Relaxed structures: I-4 InPS4(100) on Cmcm Sr3Sn2O7(100)

2 cells of InPS4(100) on 3 of Sr3Sn2O7(100), with [010] along [001]; the film is strained by +1.3% and −4.1% in the plane and +2.2% along its normal. The learned potential PET-MAD placed the film on the substrate, for up to three pairs of terminations. DFT then relaxed up to 6 Å on each side of the interface, with the rest of the substrate held and the rest of the film rigid, and the same atoms of each slab alone.

The interface (14 In, 84 O, 14 P, 56 S, 24 Sn and 36 Sr atoms), relaxed in r2SCAN+rVV10:
228
Lattice="5.7091 0 0 0 17.3727 0 0 0 53.76" pbc="T T F"
O 1.438 1.78 6.545
O 4.27 4.007 6.545
O 1.438 7.571 6.545
O 4.27 9.798 6.545
O 1.438 13.362 6.545
O 4.27 15.589 6.545
Sr 4.271 1.554 6.765
Sr 1.43 4.234 6.767
Sr 4.271 7.345 6.765
Sr 1.43 10.025 6.767
Sr 4.271 13.136 6.765
Sr 1.43 15.816 6.767
O 5.701 0.005 8.289
O 2.845 5.782 8.303
O 5.701 5.796 8.289
O 2.845 11.573 8.303
O 5.701 11.587 8.289
O 2.845 17.363 8.303
Sn 1.426 1.437 8.543
Sn 4.282 4.35 8.544
Sn 1.426 7.228 8.543
Sn 4.282 10.141 8.544
Sn 1.426 13.018 8.543
Sn 4.282 15.932 8.544
O 0.005 2.9 8.854
O 2.86 2.887 8.861
O 0.005 8.69 8.854
O 2.86 8.678 8.861
O 0.005 14.481 8.854
O 2.86 14.469 8.861
O 1.421 1.052 10.563
Sr 4.281 1.466 10.574
Sr 1.431 4.325 10.572
O 4.282 4.738 10.563
O 1.421 6.843 10.563
Sr 4.281 7.257 10.574
Sr 1.431 10.116 10.572
O 4.282 10.529 10.563
O 1.421 12.633 10.563
Sr 4.281 13.048 10.574
Sr 1.431 15.907 10.572
O 4.282 16.319 10.563
O 0 2.896 12.284
O 2.854 2.896 12.284
O 0 8.686 12.284
O 2.854 8.686 12.284
O 0 14.477 12.284
O 2.854 14.477 12.284
Sn 1.427 1.442 12.579
Sn 4.282 4.349 12.579
Sn 1.427 7.233 12.579
Sn 4.282 10.14 12.579
Sn 1.427 13.024 12.579
Sn 4.282 15.931 12.579
O 0 0 12.822
O 2.854 0 12.822
O 0 5.791 12.822
O 2.854 5.791 12.822
O 0 11.582 12.822
O 2.854 11.582 12.822
Sr 4.282 1.51 14.395
Sr 1.427 4.281 14.395
Sr 4.282 7.301 14.395
Sr 1.427 10.072 14.395
Sr 4.282 13.092 14.395
Sr 1.427 15.863 14.395
O 1.427 1.758 14.606
O 4.282 4.033 14.606
O 1.427 7.549 14.606
O 4.282 9.824 14.606
O 1.427 13.34 14.606
O 4.282 15.615 14.606
O 4.282 1.137 16.778
O 1.427 4.654 16.778
O 4.282 6.928 16.778
O 1.427 10.445 16.778
O 4.282 12.719 16.778
O 1.427 16.235 16.778
Sr 1.427 1.386 16.989
Sr 4.282 4.405 16.989
Sr 1.427 7.177 16.989
Sr 4.282 10.196 16.989
Sr 1.427 12.967 16.989
Sr 4.282 15.987 16.989
O 0 2.896 18.562
O 2.854 2.896 18.562
O 0 8.686 18.562
O 2.854 8.686 18.562
O 0 14.477 18.562
O 2.854 14.477 18.562
Sn 4.282 1.453 18.804
Sn 1.427 4.338 18.804
Sn 4.282 7.244 18.804
Sn 1.427 10.128 18.804
Sn 4.282 13.035 18.804
Sn 1.427 15.919 18.804
O 0 0 19.1
O 2.854 0 19.1
O 0 5.791 19.1
O 2.854 5.791 19.1
O 0 11.582 19.1
O 2.854 11.582 19.1
Sr 1.491 1.436 20.813
O 4.217 1.821 20.834
O 1.355 3.962 20.83
Sr 4.347 4.345 20.805
Sr 1.484 7.234 20.811
O 4.218 7.611 20.823
O 1.364 9.759 20.821
Sr 4.345 10.131 20.795
Sr 1.485 13.026 20.799
O 4.212 13.415 20.823
O 1.354 15.548 20.833
Sr 4.345 15.941 20.819
O 0.185 0.217 22.575
O 3.034 5.575 22.552
O 0.179 6.006 22.587
O 3.041 11.345 22.56
O 0.181 11.806 22.557
O 3.03 17.152 22.582
Sn 4.231 7.248 22.839
Sn 1.379 10.135 22.842
Sn 4.222 13.027 22.832
Sn 4.235 1.452 22.861
Sn 1.384 4.336 22.852
Sn 1.379 15.906 22.86
O 5.443 8.922 23.03
O 2.579 2.659 23.083
O 5.443 3.131 23.093
O 2.577 8.456 23.057
O 2.566 14.218 23.07
O 5.418 14.707 23.091
Sr 1.214 1.319 24.671
Sr 4.071 4.481 24.675
Sr 1.21 7.172 24.686
Sr 4.077 10.164 24.652
Sr 1.167 12.953 24.689
Sr 4.068 16.013 24.736
O 4.343 6.978 24.846
O 4.356 12.642 24.825
O 4.353 1.104 24.859
O 1.539 4.715 24.853
O 1.474 10.434 24.864
O 1.495 16.231 24.86
S 3.063 12.016 27.031
S 0.227 4.611 27.238
S 3.413 2.65 27.382
S 5.516 14.404 27.359
P 4.288 13.204 28.274
P 4.481 4.024 28.486
In 1.617 3.035 29.049
In 1.695 11.625 29.04
S 3.001 5.369 29.253
S 2.796 14.117 29.477
S 5.11 11.934 29.738
S 0.171 7.571 29.955
S 0.143 16.321 30.041
S 5.201 3.199 30.234
S 2.679 9.68 30.296
S 2.603 1.051 30.398
In 4.138 6.383 31.305
P 1.274 8.623 31.336
In 4.097 15.171 31.378
P 1.234 17.349 31.438
S 5.632 9.678 32.458
S 5.563 0.952 32.602
S 2.337 7.46 32.652
S 2.302 16.193 32.761
S 2.981 3.241 32.919
S 2.996 11.908 32.922
S 5.438 5.368 33.183
S 5.438 14.054 33.183
In 1.226 2.119 34.283
P 4.084 4.301 34.281
In 1.226 10.806 34.283
P 4.084 12.988 34.281
S 2.731 5.368 35.379
S 2.731 14.054 35.379
S 5.175 3.235 35.643
S 5.175 11.922 35.643
S 0.137 7.576 35.806
S 0.137 16.263 35.806
S 2.583 1.024 36.064
S 2.583 9.711 36.064
In 4.081 6.463 37.164
P 1.23 8.644 37.162
In 4.081 15.149 37.164
P 1.23 17.331 37.162
S 5.586 1.024 38.26
S 5.586 9.711 38.26
S 2.32 7.579 38.523
S 2.32 16.265 38.523
S 2.991 3.233 38.686
S 2.991 11.919 38.686
S 5.438 5.368 38.945
S 5.438 14.054 38.945
In 1.226 2.119 40.044
P 4.084 4.301 40.043
In 1.226 10.806 40.044
P 4.084 12.988 40.043
S 2.731 5.368 41.141
S 2.731 14.054 41.141
S 5.175 3.235 41.404
S 5.175 11.922 41.404
S 0.137 7.576 41.567
S 0.137 16.263 41.567
S 2.577 1.044 41.828
S 2.577 9.73 41.828
In 4.078 6.464 42.925
P 1.223 8.667 42.924
In 4.078 15.15 42.925
P 1.223 17.353 42.924
S 5.531 1.017 43.991
S 5.531 9.704 43.991
S 2.303 7.579 44.28
S 2.303 16.265 44.28
S 3.081 3.201 44.428
S 3.081 11.888 44.428
S 5.333 5.399 44.859
S 5.333 14.086 44.859
In 0.806 3.007 45.167
In 0.806 11.694 45.167
P 3.852 4.354 45.998
P 3.852 13.04 45.998
S 2.573 5.374 47.004
S 2.573 14.06 47.004
S 5.078 3.154 47.152
S 5.078 11.84 47.152

The strained slab of I-4 InPS4(100) alone (14 In, 14 P and 56 S atoms), relaxed in r2SCAN+rVV10:
84
Lattice="5.7091 0 0 0 17.3727 0 0 0 33.6" pbc="T T F"
S 3.133 3.077 6.811
S 3.207 11.664 6.867
S 5.691 5.222 6.965
S 0.131 13.648 7.066
P 4.349 4.277 7.976
P 4.37 12.84 8.078
In 1.629 3.008 8.744
In 1.544 11.769 8.687
S 2.914 14.089 9.011
S 2.85 5.373 9.058
S 5.097 3.155 9.584
S 0.113 7.602 9.638
S 0.154 16.27 9.632
S 5.069 11.786 9.722
S 2.64 1.027 9.974
S 2.566 9.752 9.957
In 4.094 6.438 11.002
P 1.213 8.661 11.009
In 4.118 15.121 10.998
P 1.246 17.331 11.009
S 5.59 0.979 12.147
S 5.561 9.649 12.187
S 2.295 7.516 12.335
S 2.313 16.183 12.338
S 2.975 3.217 12.566
S 2.967 11.913 12.564
S 5.422 5.356 12.828
S 5.422 14.043 12.828
In 1.21 2.108 13.927
P 4.068 4.29 13.926
In 1.21 10.795 13.927
P 4.068 12.976 13.926
S 2.715 5.356 15.024
S 2.715 14.043 15.024
S 5.158 3.224 15.287
S 5.158 11.911 15.287
S 0.121 7.565 15.45
S 0.121 16.252 15.45
S 2.567 1.013 15.709
S 2.567 9.7 15.709
In 4.065 6.452 16.808
P 1.214 8.633 16.806
In 4.065 15.138 16.808
P 1.214 17.32 16.806
S 5.569 1.013 17.904
S 5.569 9.7 17.904
S 2.304 7.567 18.168
S 2.304 16.254 18.168
S 2.975 3.222 18.331
S 2.975 11.908 18.331
S 5.422 5.356 18.589
S 5.422 14.043 18.589
In 1.21 2.108 19.689
P 4.068 4.29 19.687
In 1.21 10.795 19.689
P 4.068 12.976 19.687
S 2.715 5.356 20.785
S 2.715 14.043 20.785
S 5.158 3.224 21.049
S 5.158 11.911 21.049
S 0.121 7.565 21.212
S 0.121 16.252 21.212
S 2.56 1.032 21.473
S 2.56 9.719 21.473
In 4.062 6.453 22.569
P 1.207 8.656 22.568
In 4.062 15.139 22.569
P 1.207 17.342 22.568
S 5.515 1.006 23.635
S 5.515 9.692 23.635
S 2.287 7.568 23.924
S 2.287 16.254 23.924
S 3.065 3.19 24.072
S 3.065 11.877 24.072
S 5.317 5.388 24.504
S 5.317 14.075 24.504
In 0.79 2.996 24.812
In 0.79 11.683 24.812
P 3.836 4.342 25.643
P 3.836 13.029 25.643
S 2.557 5.363 26.649
S 2.557 14.049 26.649
S 5.062 3.143 26.797
S 5.062 11.829 26.797
